Relaxed structures from a DFT study of an N vacancy near the interface of SiO2 on the polar faces of GaN

They can include metastable forms and reference structures, such as a clean host or a free molecule. Learned potentials proposed many of the starting structures, and made any amorphous part.

A periodic cell (Ga79H6N74O73Si33, charge -3), relaxed in HSE06:
265
Lattice="11.4786 0 0 -0.4415 11.4701 0 0.483 -0.349 25.1699" pbc="T T T"
N 2.312 8.906 0.42
N 8.473 7.267 0.481
N 4.611 11.173 0.586
N 9.393 4.242 0.67
N 6.262 4.939 0.717
N 3.239 5.788 0.695
N 0.131 6.534 0.702
N 5.425 8.072 0.669
N 1.905 0.523 0.837
N 1.028 3.53 0.83
N 10.726 9.629 0.801
N 7.734 10.412 0.809
N 10.328 1.253 0.88
N 7.212 1.984 0.87
N 4.128 2.783 0.946
Ga 10.272 7.8 1.245
Ga 4.09 9.408 1.218
Ga 8.029 5.494 1.256
Ga 1.895 7.116 1.258
Ga 7.214 8.608 1.317
Ga 1.043 10.151 1.32
Ga 6.776 0.175 1.381
Ga 3.739 0.946 1.352
Ga 8.989 2.495 1.429
Ga 2.78 4.054 1.438
Ga 11.134 4.794 1.358
Ga 5.014 6.26 1.364
Ga 0.576 1.769 1.493
Ga 5.898 3.246 1.516
Ga 9.466 10.953 1.476
N 8.078 5.56 3.224
N 1.921 7.11 3.213
N 10.271 7.843 3.209
N 7.209 8.602 3.246
N 4.114 9.38 3.193
N 6.773 0.187 3.319
N 3.704 0.957 3.308
N 11.161 4.784 3.293
N 5.007 6.318 3.287
N 1.048 10.137 3.256
N 0.601 1.748 3.396
N 8.968 2.508 3.36
N 5.893 3.256 3.413
N 2.786 4.044 3.356
N 9.431 10.919 3.38
Ga 0.142 6.586 3.887
Ga 8.526 7.327 3.929
Ga 5.439 8.11 3.927
Ga 2.373 8.873 3.924
Ga 10.759 9.616 3.927
Ga 1.935 0.451 3.956
Ga 10.303 1.242 4.019
Ga 7.214 1.966 4.015
Ga 4.113 2.747 4.003
Ga 1.014 3.544 4.004
Ga 9.39 4.308 3.969
Ga 6.338 5.062 3.984
Ga 3.237 5.842 3.951
Ga 7.654 10.378 3.969
Ga 4.568 11.142 3.959
N 0.161 6.586 5.819
N 10.775 9.65 5.844
N 1.928 0.467 5.883
N 10.307 1.249 5.938
N 7.206 1.98 5.931
N 4.117 2.762 5.929
N 1.016 3.539 5.919
N 9.391 4.317 5.896
N 6.332 5.067 5.905
N 3.251 5.84 5.875
N 8.535 7.347 5.855
N 5.459 8.109 5.868
N 2.383 8.88 5.857
N 7.659 10.388 5.892
N 4.576 11.151 5.896
Ga 3.69 0.958 6.549
Ga 2.787 4.067 6.54
Ga 11.159 4.825 6.541
Ga 1.913 7.101 6.527
Ga 10.311 7.867 6.5
Ga 1.056 10.151 6.531
Ga 9.431 10.903 6.534
Ga 6.79 0.188 6.586
Ga 0.612 1.74 6.568
Ga 8.964 2.53 6.568
Ga 5.901 3.286 6.58
Ga 8.079 5.597 6.618
Ga 5.015 6.336 6.587
Ga 7.227 8.608 6.599
Ga 4.148 9.366 6.577
N 1.927 7.101 8.445
N 10.356 7.912 8.376
N 9.451 10.921 8.442
N 6.797 0.197 8.509
N 3.693 0.969 8.476
N 0.631 1.743 8.509
N 8.948 2.53 8.48
N 5.891 3.284 8.507
N 2.766 4.081 8.451
N 11.143 4.823 8.463
N 8.052 5.597 8.535
N 5.014 6.315 8.517
N 7.233 8.616 8.513
N 4.16 9.367 8.512
N 1.097 10.182 8.457
Ga 10.278 1.248 9.064
Ga 4.089 2.797 9.052
Ga 1.005 3.58 9.11
Ga 0.13 6.634 9.085
Ga 2.367 8.864 9.13
Ga 10.799 9.665 9.092
Ga 4.591 11.174 9.121
Ga 1.959 0.456 9.18
Ga 7.201 1.985 9.182
Ga 9.359 4.326 9.175
Ga 3.24 5.848 9.182
Ga 7.714 10.369 9.23
Ga 6.315 5.059 9.276
Ga 5.524 8.066 9.256
Ga 8.609 7.399 9.388
N 3.99 2.797 10.923
N 10.298 1.33 10.96
N 0.077 6.667 10.984
N 10.896 9.759 11.002
N 7.144 1.974 11.128
N 0.938 3.582 11.058
N 9.296 4.313 11.084
N 3.162 5.825 11.088
N 2.362 8.88 11.063
N 7.818 10.492 11.098
N 4.564 11.177 11.083
N 1.979 0.501 11.249
N 5.395 8.015 11.167
N 6.153 4.945 11.273
Ga 0.559 1.767 11.442
Ga 4.167 9.344 11.436
Ga 10.139 7.988 11.488
Ga 11.062 4.911 11.629
Ga 6.862 0.106 11.726
Ga 3.796 1.077 11.7
Ga 5.722 3.129 11.691
Ga 2.715 4.069 11.743
Ga 9.548 10.977 11.655
Ga 8.928 2.515 11.763
Ga 1.821 7.088 11.779
Ga 1.09 10.121 11.848
Ga 4.886 6.334 11.921
Ga 7.894 5.528 11.995
Ga 8.054 7.892 12.666
O 4.834 2.015 13.191
O 10.751 -0.025 13.302
H 2.677 3.894 13.265
H 1.712 6.988 13.302
O 11.053 5.115 13.427
O 8.968 1.903 13.483
O 6.122 11.253 13.471
O 8.382 4.725 13.611
O 1.432 9.714 13.602
O 4.682 6.294 13.788
O 7.258 8.871 13.952
Si 9.755 0.767 14.303
Si 9.748 5.129 14.338
Si 6.948 10.341 14.493
Si 4.883 2.368 14.783
O 6.031 3.519 14.918
Si 2.302 9.427 14.896
O 3.103 8.025 14.997
O 3.432 10.599 14.95
O 8.3 11.139 14.962
Si 3.841 6.589 15.118
O 9.585 6.596 15.119
O 3.431 2.884 15.269
O 2.691 5.432 15.361
O 10.606 1.487 15.503
O 9.974 4.112 15.563
O 5.275 1.157 15.768
O 5.952 10.221 15.797
O 0.929 3.343 15.891
Si 2.425 3.948 15.942
O 7.351 5.678 16.032
Si 4.587 11.043 15.984
Si 10.863 2.938 16.157
Si 6.779 4.151 16.199
Si 8.561 6.744 16.345
O 1.432 9.516 16.254
O 4.726 6.64 16.543
O 8.232 8.324 16.632
O 7.842 3.105 16.822
O 10.435 9.818 16.882
O 5.627 4.316 17.34
O 2.725 4.014 17.515
Si 8.959 9.505 17.468
Si 0.442 9.554 17.483
O 4.032 10.772 17.488
O 10.327 2.892 17.719
O 8.015 10.797 17.732
Si 5.271 5.815 17.841
O 9.14 6.274 17.799
Si 8.756 2.985 18.158
O 0.511 8.15 18.323
O 0.873 10.768 18.496
O 6.619 6.312 18.663
Si 2.756 4.791 18.898
Si 4.741 -0.247 19.004
Si 7.887 0.122 19.032
O 8.374 1.65 18.974
O 4.095 5.708 18.959
Si 8.155 5.837 19.01
O 9.323 9.049 18.994
O 8.365 4.23 19.143
O 1.461 5.744 19.094
O 6.303 0.062 19.159
O 3.943 1.138 19.286
Si 0.98 7.214 19.556
Si 1.106 -0.221 20.031
O 2.776 3.595 19.973
O 3.862 10.013 20.008
O 1.621 1.283 20.343
Si 3.067 2.05 20.298
O 2.256 7.906 20.264
Si 9.38 9.988 20.313
O 8.62 6.532 20.395
O 8.034 10.866 20.368
O 10.578 11.074 20.37
O 11.238 6.995 20.62
Si 2.756 9.285 20.937
O 1.482 10.276 21.024
Si 9.776 7.27 21.248
O 9.55 8.862 21.438
O 3.937 2.191 21.651
O 5.352 0.067 22.335
O 3.205 8.921 22.456
Si 4.835 1.507 22.787
O 9.634 6.73 22.793
O 5.739 9.002 23.389
O 6.047 2.288 23.526
O 4.935 4.525 23.479
O 11.076 4.639 23.517
O 2.349 5.111 23.536
O 1.1 7.703 23.529
O 9.822 2.282 23.577
O 8.37 4.424 23.602
O 6.99 6.618 23.641
O 1.143 1.229 23.717
O 7.804 -0.208 23.771
O 4.3 6.955 23.789
Si 2.281 8.742 23.795
O 8.356 8.688 23.781
Ga 5.618 10.74 23.78
O 9.923 10.709 23.795
O 3.714 1.085 23.942
Ga 0.777 5.94 23.927
Si 8.542 7.105 23.921
O 1.675 10.257 23.856
Si 9.807 3.814 24.025
Ga 6.612 4.045 23.953
Ga 10.877 0.944 24.092
Si 3.797 5.433 24.079
Si 5.752 7.608 24.08
Si 8.464 10.218 24.22
Si 2.332 0.329 24.26
H 7.668 1.599 25.018
H 1.524 3.126 24.98
H 11.158 9.399 24.957
H 4.681 2.453 25.103

A periodic cell (Ga158H12N149O146Si66, charge +3), relaxed in HSE06:
531
Lattice="11.0371 11.4701 0 -11.9201 11.4701 0 0.483 -0.349 25.1699" pbc="T T T"
N 2.294 8.863 0.442
N -3.024 7.219 0.5
N -9.177 8.842 0.464
N -3.465 18.677 0.509
N -6.896 11.115 0.625
N 4.582 11.123 0.609
N -2.107 4.192 0.701
N 3.214 5.742 0.717
N 0.112 6.49 0.714
N -6.072 8.011 0.705
N 5.401 8.019 0.693
N -2.545 15.665 0.724
N 2.775 17.206 0.737
N -0.326 17.957 0.747
N 1 3.473 0.849
N -0.779 9.572 0.828
N -3.769 10.35 0.849
N -5.679 16.358 0.767
N 5.799 16.359 0.753
N -1.216 21.038 0.839
N -1.176 1.193 0.912
N 7.712 10.355 0.856
N -10.035 11.934 0.854
N 1.436 11.942 0.858
N -1.62 12.671 0.924
N -4.733 13.4 0.918
N 6.744 13.403 0.904
N 0.557 14.949 0.874
N -7.822 14.195 0.981
N 3.655 14.201 0.979
Ga -1.233 7.743 1.244
Ga -7.41 9.346 1.233
Ga 4.061 9.358 1.214
Ga -3.473 5.445 1.254
Ga 1.87 7.072 1.257
Ga -4.287 8.546 1.327
Ga 7.189 8.55 1.321
Ga -10.453 10.092 1.321
Ga 1.016 10.1 1.313
Ga -3.915 16.913 1.274
Ga 1.436 18.533 1.288
Ga -1.673 19.211 1.262
Ga -2.513 2.441 1.43
Ga 2.751 4.003 1.432
Ga -0.365 4.748 1.352
Ga 4.984 6.21 1.369
Ga -5.17 11.583 1.39
Ga 6.305 11.591 1.38
Ga -8.21 12.356 1.362
Ga 3.265 12.362 1.351
Ga -2.957 13.911 1.447
Ga -0.806 16.217 1.384
Ga 4.548 17.675 1.384
Ga 0.556 1.708 1.492
Ga -2.037 10.894 1.488
Ga 9.447 10.895 1.495
Ga 0.11 13.181 1.508
Ga -6.054 14.659 1.531
Ga 5.427 14.664 1.526
Ga 2.311 15.472 1.454
N 1.882 7.05 3.244
N -1.246 7.777 3.237
N -7.408 9.313 3.238
N 4.074 9.323 3.218
N -0.349 4.727 3.313
N -3.44 5.5 3.252
N 4.969 6.26 3.314
N -4.309 8.534 3.283
N 7.176 8.536 3.284
N 1.004 10.073 3.278
N 6.292 11.596 3.344
N -8.258 12.359 3.343
N 3.22 12.365 3.336
N -0.79 16.198 3.347
N -3.875 16.971 3.276
N 4.522 17.726 3.329
N 1.438 18.515 3.276
N -1.683 19.247 3.264
N 0.567 21.538 3.294
N 0.569 1.679 3.417
N 2.749 3.981 3.369
N -2.081 10.844 3.415
N 9.405 10.848 3.423
N -5.188 11.587 3.353
N 0.124 13.152 3.433
N -2.988 13.911 3.405
N 8.493 13.913 3.386
N -6.071 14.663 3.447
N 5.408 14.667 3.442
N 2.306 15.453 3.392
Ga -2.122 4.247 3.947
Ga 3.196 5.774 3.935
Ga 0.101 6.525 3.887
Ga -2.989 7.261 3.927
Ga -6.083 8.047 3.927
Ga 5.392 8.053 3.905
Ga 2.329 8.818 3.915
Ga -0.755 9.538 3.931
Ga 4.526 11.084 3.948
Ga -0.336 17.994 3.915
Ga -3.428 18.737 3.936
Ga 1.889 20.281 3.944
Ga -1.192 21.014 3.946
Ga -1.206 1.18 4.008
Ga 0.98 3.478 3.983
Ga -5.18 5.001 3.977
Ga -3.861 10.31 3.963
Ga 7.617 10.324 3.95
Ga -6.954 11.074 3.96
Ga -10.026 11.849 3.958
Ga 1.455 11.846 3.955
Ga -1.651 12.634 4.013
Ga -4.752 13.366 4.002
Ga 6.732 13.377 3.998
Ga -7.858 14.151 3.994
Ga 3.627 14.151 3.999
Ga 0.542 14.945 4.008
Ga -2.56 15.709 3.967
Ga -5.627 16.468 3.967
Ga 2.756 17.244 3.967
N 0.976 3.46 5.919
N -2.132 4.247 5.904
N 3.21 5.76 5.888
N 0.105 6.518 5.866
N -2.997 7.272 5.895
N -6.082 8.04 5.908
N 5.399 8.047 5.888
N 2.33 8.822 5.883
N -0.753 9.546 5.889
N -3.869 10.311 5.923
N 7.612 10.33 5.915
N -6.963 11.073 5.932
N 4.524 11.088 5.92
N -10.047 11.846 5.919
N 1.436 11.842 5.913
N -4.776 13.372 5.945
N 6.71 13.388 5.939
N -2.565 15.703 5.937
N -5.64 16.466 5.926
N 5.835 16.472 5.931
N 2.752 17.234 5.926
N -0.34 17.984 5.912
N -3.431 18.748 5.928
N 1.879 20.277 5.922
N -1.194 21.023 5.918
N -1.658 12.617 5.965
N 9.824 12.638 5.962
N -7.865 14.157 5.953
N 3.614 14.16 5.956
N 0.532 14.928 5.952
Ga 0.575 1.673 6.546
Ga 2.727 3.991 6.534
Ga -0.355 4.73 6.509
Ga 4.958 6.269 6.549
Ga 1.881 7.033 6.48
Ga -1.232 7.782 6.519
Ga 7.15 8.563 6.523
Ga 0.99 10.07 6.55
Ga -2.089 10.798 6.525
Ga 9.388 10.832 6.513
Ga 6.288 11.606 6.546
Ga -8.29 12.356 6.544
Ga 3.188 12.36 6.542
Ga 0.129 13.122 6.54
Ga -3.008 13.894 6.51
Ga 8.474 13.929 6.516
Ga -6.087 14.675 6.536
Ga 5.395 14.686 6.546
Ga -0.79 16.195 6.541
Ga 1.431 18.496 6.546
Ga -1.657 19.259 6.532
Ga -3.45 5.507 6.578
Ga -4.316 8.535 6.558
Ga -7.394 9.296 6.578
Ga 4.083 9.311 6.55
Ga -5.193 11.58 6.553
Ga 2.295 15.457 6.556
Ga -3.895 16.964 6.55
Ga 4.515 17.734 6.579
Ga 0.561 21.551 6.564
N 1.906 7.033 8.412
N -3.035 13.884 8.446
N 8.451 13.928 8.449
N 0.585 1.663 8.512
N 2.697 4.003 8.48
N -0.364 4.707 8.458
N -3.48 5.503 8.547
N 4.975 6.266 8.533
N -1.244 7.783 8.479
N -4.318 8.537 8.528
N 7.157 8.573 8.512
N 4.1 9.311 8.539
N 0.989 10.073 8.532
N -2.075 10.78 8.482
N 9.398 10.826 8.475
N -5.193 11.582 8.517
N 6.295 11.61 8.513
N -8.299 12.361 8.504
N 3.176 12.364 8.503
N 0.134 13.104 8.501
N -6.094 14.689 8.5
N 5.376 14.692 8.501
N 2.259 15.468 8.507
N -0.805 16.169 8.528
N 1.412 18.488 8.513
N -7.402 9.287 8.569
N -3.912 16.966 8.553
N 4.498 17.726 8.555
N -1.674 19.265 8.556
N 0.557 21.557 8.553
Ga 0.133 6.509 8.976
Ga -1.679 12.603 8.982
Ga 9.801 12.664 8.986
Ga -7.898 14.189 9.036
Ga -3.468 18.761 9.012
Ga -2.134 4.224 9.108
Ga 3.184 5.764 9.144
Ga 2.302 8.78 9.113
Ga -3.837 10.315 9.145
Ga 7.642 10.361 9.134
Ga -6.967 11.107 9.115
Ga 4.521 11.129 9.102
Ga -4.794 13.382 9.106
Ga 6.7 13.422 9.113
Ga 3.594 14.184 9.062
Ga 0.538 14.87 9.137
Ga -2.596 15.637 9.056
Ga -0.333 17.959 9.081
Ga -1.198 21.072 9.146
Ga 0.952 3.46 9.158
Ga -2.995 7.273 9.182
Ga -6.047 8.008 9.202
Ga 5.422 8.03 9.17
Ga -0.753 9.521 9.185
Ga 1.442 11.837 9.198
Ga -10.035 11.868 9.209
Ga -5.685 16.438 9.206
Ga 5.796 16.446 9.233
Ga 2.738 17.222 9.212
Ga 1.849 20.25 9.17
N 0.205 6.511 10.842
N -1.72 12.613 10.861
N 9.768 12.682 10.867
N -7.951 14.225 10.924
N 3.524 14.218 10.956
N -2.63 15.603 11.018
N -2.149 4.215 11.051
N 3.22 5.76 11.071
N 2.348 8.78 11.062
N -3.775 10.346 11.095
N 7.719 10.377 11.09
N -6.993 11.111 11.102
N 4.515 11.144 11.1
N -4.838 13.385 11.068
N 6.663 13.432 11.067
N -0.419 17.925 11.075
O -3.486 18.792 11.061
N 1.857 20.227 11.142
N 0.882 3.434 11.188
N -2.996 7.265 11.161
N -6.034 8.031 11.223
N 5.467 8.058 11.212
N -0.702 9.466 11.245
N 0.444 14.824 11.173
N 2.702 17.222 11.154
N -1.176 21.02 11.217
N 1.468 11.847 11.25
N -10.024 11.869 11.274
N -5.672 16.423 11.281
N 5.74 16.42 11.251
Ga -0.875 16.125 11.421
Ga -7.398 9.303 11.465
Ga 4.079 9.343 11.45
Ga -1.677 19.234 11.469
Ga -0.4 4.842 11.581
Ga -1.974 10.862 11.641
Ga -3.043 13.788 11.628
Ga 8.455 13.908 11.645
Ga 0.417 1.592 11.669
Ga -1.155 7.577 11.652
Ga 9.494 10.972 11.661
Ga -5.174 11.577 11.685
Ga 6.321 11.659 11.686
Ga -8.21 12.499 11.716
Ga 3.268 12.498 11.698
Ga -0.037 12.971 11.689
Ga -6.232 14.544 11.693
Ga 5.259 14.589 11.736
Ga -3.879 16.868 11.703
Ga 2.695 3.995 11.762
Ga -3.488 5.452 11.76
Ga 1.867 6.985 11.752
Ga 2.247 15.426 11.809
Ga 4.889 6.261 11.906
Ga -4.237 8.601 11.874
Ga 7.135 8.739 11.906
Ga 1.084 10.014 11.908
Ga 1.396 18.444 11.886
Ga 4.445 17.726 11.959
Ga 0.637 21.528 11.957
O -0.868 6.048 13.029
O -0.948 11.819 13.138
O -2.855 17.323 13.149
O 10.51 11.823 13.155
O -7.154 13.387 13.159
O 4.486 13.552 13.224
H 2.729 3.946 13.292
H 1.662 6.932 13.27
H 2.184 15.305 13.336
O 6.222 11.215 13.406
O -5.234 11.369 13.447
O -2.916 13.542 13.422
O 8.484 13.463 13.405
H 1.039 18.343 13.378
O -3.308 5.321 13.548
O 1.596 9.856 13.635
O 4.88 6.329 13.72
O 7.518 8.936 13.673
O -4.083 8.972 13.655
O -10.037 9.789 13.712
O 4.344 17.876 13.777
Si -1.89 5.606 14.229
Si -2.065 12.42 14.216
Si 9.4 12.444 14.237
Si -4.377 10.387 14.386
Si 7.134 10.361 14.404
O -2.942 11.147 14.695
O 8.537 11.153 14.748
Si -7.034 13.766 14.748
O -5.799 14.85 14.721
Si -2.685 16.936 14.684
O 3.248 8.087 14.778
Si 4.581 13.903 14.833
Si 2.463 9.5 14.931
O -7.846 10.534 14.945
O 5.652 15.133 14.923
O -1.669 15.739 14.925
O 2.623 19.48 14.895
O -1.35 4.287 14.964
Si 3.995 6.681 15.023
Si -9.074 9.477 14.956
O 3.628 10.627 15.049
Si 3.488 18.13 15.12
O -1.856 6.869 15.236
O 2.887 5.512 15.29
O -8.412 14.403 15.276
O 2.414 16.911 15.297
O -2.053 18.334 15.328
O -0.871 1.734 15.435
O -1.288 13.15 15.428
O 3.129 14.354 15.391
O -4.094 16.73 15.455
O 0.988 3.573 15.665
O 6.199 10.228 15.727
O -5.306 10.269 15.718
O 5.093 12.661 15.721
O 0.597 14.944 15.71
O -6.586 12.614 15.76
Si -0.577 3.259 15.931
Si 2.513 4.054 15.892
Si -0.959 14.647 15.927
O -4.084 5.886 16.038
Si -6.71 11.017 16.005
Si 4.837 11.087 16.022
Si -5.011 15.466 15.985
Si 2.111 15.472 15.961
Si 6.362 15.832 16.204
O 1.591 9.471 16.275
O 4.947 6.83 16.364
Si -2.936 7.003 16.419
O -9.831 9.632 16.365
O -6.697 6.82 16.524
O -3.24 8.587 16.633
Si -2.658 18.909 16.647
O 8.613 8.852 16.67
O -4.02 14.432 16.712
O 7.483 14.819 16.765
O -0.9 9.87 16.867
O -1.198 21.743 16.932
O -6.085 15.976 17.06
O 5.207 15.981 17.332
O -1.568 14.814 17.431
O -1.103 3.389 17.473
O 2.688 4.124 17.47
Si 0.573 9.564 17.505
Si -2.382 9.673 17.497
O -7.186 10.749 17.52
O 2.2 15.641 17.538
Si 5.413 5.96 17.649
Si 9.258 10.089 17.572
O 4.399 10.85 17.551
Si 0.211 21.206 17.594
O -3.256 11.023 17.709
O -2.331 6.551 17.845
O 8.202 11.259 17.75
Si 4.855 17.479 17.861
O -2.601 18.001 17.897
Si -3.073 14.577 18.035
Si -2.622 3.315 18.097
O 0.033 19.703 18.241
O 0.592 8.156 18.322
O 6.765 6.509 18.407
O 1.024 10.783 18.491
O 4.245 5.807 18.735
O -4.85 6.534 18.669
O -10.373 10.817 18.698
Si 2.901 4.89 18.858
O -3.544 15.868 18.917
Si 2.341 16.403 18.937
O 3.647 17.367 18.923
O -2.052 9.194 19.012
O 9.555 9.464 19.023
Si -6.964 11.261 19.047
Si -3.83 11.768 19.046
O -3.264 13.29 18.958
O 8.158 13.469 18.986
Si -3.733 17.46 18.989
O -3.076 4.494 19.107
Si -3.311 6.093 19.055
Si 4.521 11.347 19.088
O -5.421 11.718 19.145
Si 7.634 11.965 19.135
O 1.641 5.834 19.203
O 1.054 17.366 19.192
O 6.062 11.795 19.281
O -7.838 12.606 19.302
O 3.638 12.693 19.29
Si 1.08 7.298 19.611
Si 0.532 18.849 19.567
O 3.136 3.696 19.893
O -7.366 10.021 20.034
O 4.078 10.096 20.04
Si 0.824 11.361 20.003
O 2.504 15.189 19.97
Si -10.577 11.432 20.197
O 1.261 12.908 20.198
O 1.737 19.686 20.214
O 1.748 1.518 20.303
O 2.326 8.088 20.262
Si -8.658 13.614 20.283
Si 2.73 13.62 20.278
O -2.839 6.743 20.442
Si -1.951 10.106 20.354
O -3.268 11.038 20.38
O -0.724 11.15 20.382
O 8.292 11.234 20.425
O -3.336 18.131 20.381
Si 9.55 10.237 20.461
O -0.171 7.066 20.642
O 10.855 11.16 20.646
O -0.733 18.648 20.578
Si -8.547 9.43 20.986
Si 2.91 9.424 20.963
O 1.722 10.516 21.041
O -9.604 10.637 21.194
Si -1.619 7.379 21.299
Si -2.175 18.865 21.272
O -1.801 8.978 21.482
O -2.454 20.451 21.451
O -7.858 13.708 21.672
O 3.513 13.685 21.683
O 4.912 11.533 22.346
O -6.56 11.515 22.369
O -8.213 8.874 22.474
O 3.257 8.978 22.491
O -1.8 6.761 22.812
Si -7.061 12.957 22.836
Si 4.381 12.963 22.82
O -2.308 18.227 22.766
O -5.748 8.957 23.438
O 5.739 8.963 23.417
O 4.936 4.494 23.509
O -0.415 4.595 23.549
O 1.147 7.643 23.505
O 4.492 15.97 23.508
O 0.698 19.107 23.53
O -1.69 2.233 23.621
O -3.112 4.419 23.638
O 2.336 5.036 23.56
O -5.861 13.717 23.623
O -2.14 13.727 23.633
O 5.587 13.724 23.595
O -0.875 16.101 23.563
O 1.895 16.501 23.583
O 1.118 1.15 23.735
O -4.498 6.574 23.659
O 6.96 6.567 23.656
O -3.552 15.923 23.668
O 4.265 6.923 23.808
O -3.145 8.648 23.798
O 8.329 8.627 23.837
Si 2.292 8.713 23.788
O 9.898 10.648 23.833
Ga -5.874 10.694 23.806
Ga 5.593 10.703 23.782
O -4.135 11.229 23.834
O 7.34 11.215 23.826
O 0.67 12.67 23.757
O 3.828 18.387 23.836
Si 1.879 20.143 23.801
Ga 0.774 5.896 23.92
Si -2.941 7.063 23.923
O -9.782 10.179 23.896
O 1.625 10.204 23.888
O -1.574 10.67 23.851
O -8.228 12.527 23.948
Si -3.403 18.507 23.933
Si -1.685 3.772 24.045
O 3.247 12.504 23.955
Ga -5.313 15.487 23.986
Ga 6.166 15.484 23.967
Ga 0.343 17.362 23.958
Ga -0.628 0.889 24.106
Si 3.78 5.389 24.089
Si -5.74 7.554 24.105
Si 5.727 7.564 24.092
Ga -1.076 12.38 24.115
Si -2.128 15.26 24.07
Si 3.341 16.853 24.109
Si -3.036 10.17 24.251
Si 8.437 10.16 24.258
Si -9.595 11.737 24.26
Si 1.859 11.753 24.267
H 1.496 3.072 24.997
H -0.35 9.35 24.983
H 7.192 13.023 25.049
H 1.052 14.545 25.022
H -0.788 20.806 24.994
H -4.284 13.019 25.063
H -7.257 13.863 25.137
H 4.216 13.877 25.135
